Relaxed surfaces of FePt4Au2Ni4 (R-3m)

Miller indices refer to the conventional cell with roughly a = 2.7 Å, c = 70.4 Å. A slab's termination, or an adsorbate's site, needn't be the most stable one. Unless it was free, the lattice is the bulk crystal's, which may come from another functional.

A (0001) slab (2 Au, 1 Fe, 4 Ni and 4 Pt atoms, net moment 7.5 μB), relaxed in r2SCAN:
11
Lattice="2.7411 0 0 -1.3706 2.3739 0 0 0 35.3915" pbc="T T F"
Au 0 0 7.111
Ni 1.371 0.791 9.276
Pt 0 1.583 11.345
Ni 0 0 13.434
Pt 1.371 0.791 15.557
Fe 0 1.583 17.696
Pt 0 0 19.834
Ni 1.371 0.791 21.958
Pt 0 1.583 24.047
Ni 0 0 26.116
Au 1.371 0.791 28.281

A (0001) slab with O added as an adsorbate (14 Au, 7 Fe, 28 Ni, 1 O and 28 Pt atoms, net moment 53.3 μB), relaxed in r2SCAN with the first 42 atoms held:
78
Lattice="-1.3706 7.1217 0 -6.8528 2.3739 0 0 0 35.3915" pbc="T T F"
Au 0 0 5.861
Au -4.112 2.374 5.861
Au -1.371 2.374 5.861
Au -5.482 4.748 5.861
Au -2.741 4.748 5.861
Au -6.853 7.122 5.861
Au -4.112 7.122 5.861
Ni -1.371 0.791 8.026
Ni -5.482 3.165 8.026
Ni -2.741 3.165 8.026
Ni -6.853 5.539 8.026
Ni -4.112 5.539 8.026
Ni -1.371 5.539 8.026
Ni -5.482 7.913 8.026
Pt -2.741 1.583 10.095
Pt -6.853 3.956 10.095
Pt -4.112 3.956 10.095
Pt -1.371 3.956 10.095
Pt -5.482 6.33 10.095
Pt -2.741 6.33 10.095
Pt -6.853 8.704 10.095
Ni 0 0 12.184
Ni -4.112 2.374 12.184
Ni -1.371 2.374 12.184
Ni -5.482 4.748 12.184
Ni -2.741 4.748 12.184
Ni -6.853 7.122 12.184
Ni -4.112 7.122 12.184
Pt -1.371 0.791 14.307
Pt -5.482 3.165 14.307
Pt -2.741 3.165 14.307
Pt -6.853 5.539 14.307
Pt -4.112 5.539 14.307
Pt -1.371 5.539 14.307
Pt -5.482 7.913 14.307
Fe -2.741 1.583 16.446
Fe -6.853 3.956 16.446
Fe -4.112 3.956 16.446
Fe -1.371 3.956 16.446
Fe -5.482 6.33 16.446
Fe -2.741 6.33 16.446
Fe -6.853 8.704 16.446
Pt -4.11 2.375 18.581
Pt -1.37 2.372 18.581
Pt -5.482 4.748 18.581
Pt -2.741 4.749 18.58
Pt -6.854 7.122 18.58
Pt -4.114 7.122 18.581
Pt -1.37 7.121 18.58
Ni -1.369 0.78 20.697
Ni -5.489 3.158 20.705
Ni -2.732 3.172 20.697
Ni -6.855 5.549 20.705
Ni -4.102 5.536 20.705
Ni -1.371 5.539 20.717
Ni -5.493 7.917 20.697
Pt -2.741 1.583 22.764
Pt -4.111 3.95 22.781
Pt -6.859 3.959 22.781
Pt -1.362 3.959 22.819
Pt -5.477 6.334 22.781
Pt -2.743 6.322 22.819
Pt -6.859 8.71 22.819
Ni -5.482 4.748 24.828
Ni -0.073 0.064 24.882
Ni -1.407 2.347 24.86
Ni -4.071 2.356 24.86
Ni -2.76 4.653 24.882
Ni -6.761 7.153 24.882
Ni -4.117 7.166 24.86
Au -1.371 5.539 26.931
Au -5.468 3.166 26.951
Au -6.86 5.526 26.951
Au -4.12 5.552 26.951
Au -1.33 0.769 27.102
Au -2.743 3.212 27.102
Au -5.522 7.888 27.102
O -2.741 1.583 28.532

A (0001) slab with O added as an adsorbate (14 Au, 7 Fe, 28 Ni, 1 O and 28 Pt atoms, net moment 53.4 μB), relaxed in r2SCAN with the first 42 atoms held:
78
Lattice="-1.3706 7.1217 0 -6.8528 2.3739 0 0 0 35.3915" pbc="T T F"
Au 0 0 5.861
Au -4.112 2.374 5.861
Au -1.371 2.374 5.861
Au -5.482 4.748 5.861
Au -2.741 4.748 5.861
Au -6.853 7.122 5.861
Au -4.112 7.122 5.861
Ni -1.371 0.791 8.026
Ni -5.482 3.165 8.026
Ni -2.741 3.165 8.026
Ni -6.853 5.539 8.026
Ni -4.112 5.539 8.026
Ni -1.371 5.539 8.026
Ni -5.482 7.913 8.026
Pt -2.741 1.583 10.095
Pt -6.853 3.956 10.095
Pt -4.112 3.956 10.095
Pt -1.371 3.956 10.095
Pt -5.482 6.33 10.095
Pt -2.741 6.33 10.095
Pt -6.853 8.704 10.095
Ni 0 0 12.184
Ni -4.112 2.374 12.184
Ni -1.371 2.374 12.184
Ni -5.482 4.748 12.184
Ni -2.741 4.748 12.184
Ni -6.853 7.122 12.184
Ni -4.112 7.122 12.184
Pt -1.371 0.791 14.307
Pt -5.482 3.165 14.307
Pt -2.741 3.165 14.307
Pt -6.853 5.539 14.307
Pt -4.112 5.539 14.307
Pt -1.371 5.539 14.307
Pt -5.482 7.913 14.307
Fe -2.741 1.583 16.446
Fe -6.853 3.956 16.446
Fe -4.112 3.956 16.446
Fe -1.371 3.956 16.446
Fe -5.482 6.33 16.446
Fe -2.741 6.33 16.446
Fe -6.853 8.704 16.446
Pt 0 0 18.581
Pt -4.111 2.372 18.581
Pt -1.369 2.375 18.581
Pt -5.482 4.748 18.582
Pt -2.742 4.748 18.581
Pt -6.853 7.121 18.582
Pt -4.112 7.122 18.582
Ni -1.371 0.792 20.699
Ni -5.481 3.165 20.699
Ni -2.741 3.165 20.7
Ni -6.837 5.539 20.71
Ni -1.371 5.538 20.699
Ni -4.12 5.553 20.71
Ni -5.49 7.899 20.71
Pt -2.753 1.586 22.786
Pt -1.367 3.945 22.786
Pt -6.849 3.954 22.79
Pt -4.103 3.965 22.786
Pt -2.741 6.335 22.79
Pt -6.857 8.702 22.79
Pt -5.482 6.33 22.855
Ni 0 0 24.878
Ni -1.377 2.3 24.856
Ni -4.172 2.417 24.856
Ni -5.459 4.652 24.874
Ni -2.674 4.779 24.856
Ni -6.947 7.149 24.874
Ni -4.041 7.189 24.874
Au -2.741 3.165 26.93
Au -6.85 5.537 26.943
Au -4.112 5.543 26.943
Au -5.485 7.911 26.943
Au -1.394 0.806 27.138
Au -5.458 3.178 27.138
Au -1.372 5.512 27.138
O 0 0 28.606

A (0001) slab with O2H added as an adsorbate (14 Au, 7 Fe, 1 H, 28 Ni, 2 O and 28 Pt atoms, net moment 53.2 μB), relaxed in r2SCAN with the first 42 atoms held:
80
Lattice="-1.3706 7.1217 0 -6.8528 2.3739 0 0 0 35.3915" pbc="T T F"
Au 0 0 5.861
Au -4.112 2.374 5.861
Au -1.371 2.374 5.861
Au -5.482 4.748 5.861
Au -2.741 4.748 5.861
Au -6.853 7.122 5.861
Au -4.112 7.122 5.861
Ni -1.371 0.791 8.026
Ni -5.482 3.165 8.026
Ni -2.741 3.165 8.026
Ni -6.853 5.539 8.026
Ni -4.112 5.539 8.026
Ni -1.371 5.539 8.026
Ni -5.482 7.913 8.026
Pt -2.741 1.583 10.095
Pt -6.853 3.956 10.095
Pt -4.112 3.956 10.095
Pt -1.371 3.956 10.095
Pt -5.482 6.33 10.095
Pt -2.741 6.33 10.095
Pt -6.853 8.704 10.095
Ni 0 0 12.184
Ni -4.112 2.374 12.184
Ni -1.371 2.374 12.184
Ni -5.482 4.748 12.184
Ni -2.741 4.748 12.184
Ni -6.853 7.122 12.184
Ni -4.112 7.122 12.184
Pt -1.371 0.791 14.307
Pt -5.482 3.165 14.307
Pt -2.741 3.165 14.307
Pt -6.853 5.539 14.307
Pt -4.112 5.539 14.307
Pt -1.371 5.539 14.307
Pt -5.482 7.913 14.307
Fe -2.741 1.583 16.446
Fe -6.853 3.956 16.446
Fe -4.112 3.956 16.446
Fe -1.371 3.956 16.446
Fe -5.482 6.33 16.446
Fe -2.741 6.33 16.446
Fe -6.853 8.704 16.446
Pt -6.851 2.376 18.582
Pt -4.11 2.377 18.581
Pt -1.369 2.376 18.58
Pt -5.481 4.75 18.581
Pt -2.74 4.751 18.581
Pt -6.852 7.124 18.581
Pt -4.112 7.124 18.581
Ni -1.367 0.789 20.699
Ni -5.478 3.163 20.705
Ni -2.733 3.179 20.703
Ni -6.854 5.547 20.705
Ni -4.109 5.541 20.706
Ni -1.366 5.541 20.706
Ni -5.492 7.917 20.701
Pt -2.74 1.589 22.767
Pt -6.852 3.962 22.783
Pt -4.107 3.956 22.799
Pt -1.358 3.961 22.817
Pt -5.478 6.338 22.793
Pt -2.742 6.33 22.799
Pt -6.859 8.714 22.813
Ni -5.494 4.741 24.841
Ni -0.038 0.033 24.881
Ni -1.37 2.34 24.86
Ni -4.109 2.35 24.864
Ni -2.72 4.751 24.857
Ni -6.809 7.164 24.888
Ni -4.112 7.158 24.856
Au -5.48 3.167 27.013
Au -2.735 3.188 26.982
Au -6.851 5.536 26.992
Au -4.115 5.53 26.952
Au -1.361 5.543 27.033
Au -1.36 0.778 27.065
Au -5.483 7.906 27.075
O -4.13 8.022 29.011
O -2.668 2.288 29.443
H -3.507 2.396 29.911
